Relaxed crystal structures

Cs5Al2F11 (P4/mmm), relaxed in r2SCAN:
{"group": "P4/mmm", "cell": {"a": 3.696, "c": 23.936}, "sites": [["Cs", "1c", 0.5, 0.5, 0], ["Cs", "2h", 0.5, 0.5, 0.2726], ["Cs", "2h", 0.5, 0.5, 0.4242], ["Al", "2g", 0, 0, 0.1365], ["F", "4i", 0, 0.5, 0.1365], ["F", "2g", 0, 0, 0.063], ["F", "2g", 0, 0, 0.2099], ["F", "2g", 0, 0, 0.3484], ["F", "1b", 0, 0, 0.5]]}
